Relaxed structures: Fm-3m Ca(111) on Fm-3m CoSi2(111)

12 cells of Ca(111) on 13 of CoSi2(111), with [1-21] along [3-41]; the film is strained by −0.5% and −0.5% in the plane and +0.2% along its normal. The learned potential PET-MAD placed the film on the substrate, for up to three pairs of terminations. DFT then relaxed up to 6 Å on each side of the interface, with the rest of the substrate held and the rest of the film rigid, and the same atoms of each slab alone.

The interface (Ca48Co52Si104), relaxed in r2SCAN+rVV10:
204
Lattice="-3.7533 13.0017 0 -9.3832 -9.7513 0 0 0 35.84" pbc="T T F"
Si -9.389 -7.583 6.858
Si -7.512 -4.333 6.858
Si -9.389 -1.083 6.858
Si -5.635 -1.083 6.858
Si -1.882 -1.083 6.858
Si -11.265 2.168 6.858
Si -7.512 2.168 6.858
Si -3.759 2.168 6.858
Si -9.389 5.418 6.858
Si -5.635 5.418 6.858
Si -1.882 5.418 6.858
Si -7.512 8.669 6.858
Si -3.759 8.669 6.858
Co -7.511 -6.503 7.475
Co -9.387 -3.252 7.475
Co -5.634 -3.252 7.475
Co -11.264 -0.002 7.475
Co -7.511 -0.002 7.475
Co -3.757 -0.002 7.475
Co -0.004 -0.002 7.475
Co -9.387 3.248 7.475
Co -5.634 3.248 7.475
Co -1.881 3.248 7.475
Co -7.511 6.499 7.475
Co -3.757 6.499 7.475
Co -5.634 9.749 7.475
Si -9.387 -5.418 8.252
Si -5.634 -5.418 8.252
Si -11.264 -2.167 8.252
Si -7.51 -2.167 8.252
Si -3.757 -2.167 8.252
Si -9.387 1.083 8.252
Si -5.634 1.083 8.252
Si -1.88 1.083 8.252
Si -11.264 4.333 8.252
Si -7.51 4.333 8.252
Si -3.757 4.333 8.252
Si -5.634 7.584 8.252
Si -3.757 10.834 8.252
Si -7.509 -6.499 9.776
Si -9.386 -3.249 9.776
Si -5.633 -3.249 9.776
Si -11.263 0.001 9.776
Si -7.509 0.001 9.776
Si -3.756 0.001 9.776
Si -0.003 0.001 9.776
Si -9.386 3.252 9.776
Si -5.633 3.252 9.776
Si -1.879 3.252 9.776
Si -7.509 6.502 9.776
Si -3.756 6.502 9.776
Si -5.633 9.753 9.776
Co -9.39 -5.417 10.549
Co -5.636 -5.417 10.549
Co -11.266 -2.167 10.549
Co -7.513 -2.167 10.549
Co -3.76 -2.167 10.549
Co -9.39 1.084 10.549
Co -5.636 1.084 10.549
Co -1.883 1.084 10.549
Co -11.266 4.334 10.549
Co -7.513 4.334 10.549
Co -3.76 4.334 10.549
Co -5.636 7.585 10.549
Co -3.76 10.835 10.549
Si -9.387 -7.583 11.316
Si -7.51 -4.333 11.316
Si -9.387 -1.083 11.316
Si -5.633 -1.083 11.316
Si -1.88 -1.083 11.316
Si -11.263 2.168 11.316
Si -7.51 2.168 11.316
Si -3.757 2.168 11.316
Si -9.387 5.418 11.316
Si -5.633 5.418 11.316
Si -1.88 5.418 11.316
Si -7.51 8.669 11.316
Si -3.757 8.669 11.316
Si -9.388 -5.434 12.847
Si -5.634 -5.438 12.849
Si -11.261 -2.187 12.847
Si -7.51 -2.188 12.847
Si -3.755 -2.189 12.847
Si -9.385 1.061 12.847
Si -5.635 1.059 12.847
Si -1.879 1.062 12.846
Si -11.262 4.313 12.847
Si -7.508 4.311 12.848
Si -3.756 4.313 12.847
Si -5.631 7.565 12.848
Si -3.751 10.813 12.847
Co -9.388 -7.604 13.608
Co -7.512 -4.355 13.615
Co -9.386 -1.107 13.615
Co -5.634 -1.111 13.614
Co -1.876 -1.108 13.608
Co -11.259 2.144 13.614
Co -7.511 2.141 13.615
Co -3.759 2.141 13.608
Co -9.387 5.392 13.614
Co -5.632 5.395 13.614
Co -1.883 5.397 13.614
Co -7.511 8.644 13.613
Co -3.753 8.645 13.615
Si -7.511 -6.524 14.373
Si -9.389 -3.275 14.381
Si -5.635 -3.278 14.383
Si -11.26 -0.024 14.382
Si -7.508 -0.03 14.381
Si -3.755 -0.03 14.371
Si -9.384 3.223 14.383
Si -5.635 3.222 14.373
Si -1.884 3.226 14.37
Si -7.51 6.475 14.374
Si -3.756 6.477 14.384
Si -5.63 9.725 14.373
Si -3.753 12.979 14.371
Si -9.389 -7.609 15.869
Si -7.512 -4.354 15.88
Si -9.382 -1.113 15.883
Si -5.631 -1.125 15.878
Si -1.868 -1.111 15.869
Si -11.248 2.14 15.878
Si -7.511 2.126 15.879
Si -3.755 2.128 15.869
Si -9.385 5.383 15.876
Si -5.626 5.387 15.876
Si -1.885 5.395 15.878
Si -7.508 8.641 15.876
Si -3.741 8.638 15.879
Co -7.513 -6.523 16.691
Co -9.395 -3.278 16.702
Co -5.636 -3.281 16.713
Co -11.254 -0.021 16.703
Co -7.502 -0.039 16.701
Co -3.746 -0.04 16.687
Co -9.379 3.216 16.714
Co -5.634 3.212 16.692
Co -1.891 3.22 16.686
Co -7.508 6.471 16.696
Co -3.753 6.478 16.714
Co -5.621 9.723 16.692
Co -3.748 12.984 16.687
Si -9.408 -5.448 17.248
Si -5.619 1.039 17.249
Si -3.749 10.828 17.25
Si -5.635 -5.452 17.252
Si -11.251 -2.173 17.298
Si -7.535 -2.195 17.299
Si -3.741 -2.204 17.256
Si -9.372 1.033 17.298
Si -1.88 1.057 17.261
Si -11.262 4.324 17.253
Si -7.503 4.309 17.251
Si -3.773 4.299 17.253
Si -5.64 7.561 17.253
Ca -7.549 -4.427 19.209
Ca -5.602 -1.168 19.208
Ca -7.432 2.135 19.207
Ca -11.225 2.191 19.203
Ca -1.943 5.39 19.207
Ca -3.791 8.704 19.206
Ca -9.404 -7.604 19.251
Ca -1.859 -1.098 19.251
Ca -3.753 2.116 19.252
Ca -9.362 5.366 19.257
Ca -5.624 5.417 19.256
Ca -7.537 8.633 19.257
Ca -9.386 -1.113 19.463
Ca -7.511 -7.579 22.636
Ca -10.222 -4.889 22.644
Ca -6.503 -3.7 22.642
Ca -2.818 -2.716 22.643
Ca -5.674 0.094 22.644
Ca -1.88 1.084 22.625
Ca -12.266 1.541 22.646
Ca -8.567 2.721 22.639
Ca -4.697 3.787 22.637
Ca -7.511 6.494 22.629
Ca -3.71 7.474 22.642
Ca -9.695 -7.045 25.845
Ca -5.942 -5.961 25.845
Ca -8.757 -3.252 25.845
Ca -5.004 -2.169 25.845
Ca -1.25 -1.085 25.845
Ca -11.572 -0.544 25.845
Ca -7.819 0.54 25.845
Ca -4.065 1.623 25.845
Ca -10.634 3.248 25.845
Ca -6.88 4.332 25.845
Ca -3.127 5.415 25.845
Ca -5.942 8.124 25.845
Ca -9.077 -9.209 28.994
Ca -8.139 -5.417 28.994
Ca -4.386 -4.333 28.994
Ca -10.954 -2.708 28.994
Ca -7.201 -1.625 28.994
Ca -3.447 -0.541 28.994
Ca -10.016 1.084 28.994
Ca -6.262 2.168 28.994
Ca -2.509 3.251 28.994
Ca -9.077 4.876 28.994
Ca -5.324 5.96 28.994
Ca -4.386 9.752 28.994

The strained slab of Fm-3m Ca(111) alone (Ca48), relaxed in r2SCAN+rVV10:
48
Lattice="-3.7533 13.0017 0 -9.3832 -9.7513 0 0 0 23.04" pbc="T T F"
Ca -9.088 -9.176 6.78
Ca -8.153 -5.384 6.78
Ca -4.396 -4.302 6.79
Ca -10.966 -2.676 6.784
Ca -7.213 -1.593 6.782
Ca -3.458 -0.51 6.786
Ca -10.027 1.117 6.783
Ca -6.273 2.198 6.789
Ca -2.52 3.282 6.783
Ca -9.089 4.911 6.785
Ca -5.335 5.991 6.787
Ca -4.398 9.783 6.787
Ca -7.522 -7.559 9.912
Ca -10.335 -4.85 9.912
Ca -6.582 -3.771 9.912
Ca -2.829 -2.689 9.916
Ca -9.396 -1.058 9.912
Ca -5.643 0.02 9.914
Ca -1.889 1.107 9.913
Ca -12.212 1.65 9.91
Ca -8.459 2.732 9.913
Ca -4.703 3.813 9.915
Ca -7.518 6.522 9.915
Ca -3.766 7.607 9.914
Ca -9.715 -7.031 13.111
Ca -5.961 -5.947 13.111
Ca -8.776 -3.238 13.111
Ca -5.023 -2.155 13.111
Ca -1.27 -1.072 13.111
Ca -11.591 -0.53 13.111
Ca -7.838 0.554 13.111
Ca -4.085 1.637 13.111
Ca -10.653 3.262 13.111
Ca -6.9 4.346 13.111
Ca -3.147 5.429 13.111
Ca -5.961 8.138 13.111
Ca -9.097 -9.195 16.26
Ca -8.158 -5.403 16.26
Ca -4.405 -4.319 16.26
Ca -10.973 -2.694 16.26
Ca -7.22 -1.611 16.26
Ca -3.467 -0.527 16.26
Ca -10.035 1.098 16.26
Ca -6.282 2.181 16.26
Ca -2.529 3.265 16.26
Ca -9.097 4.89 16.26
Ca -5.343 5.974 16.26
Ca -4.405 9.766 16.26
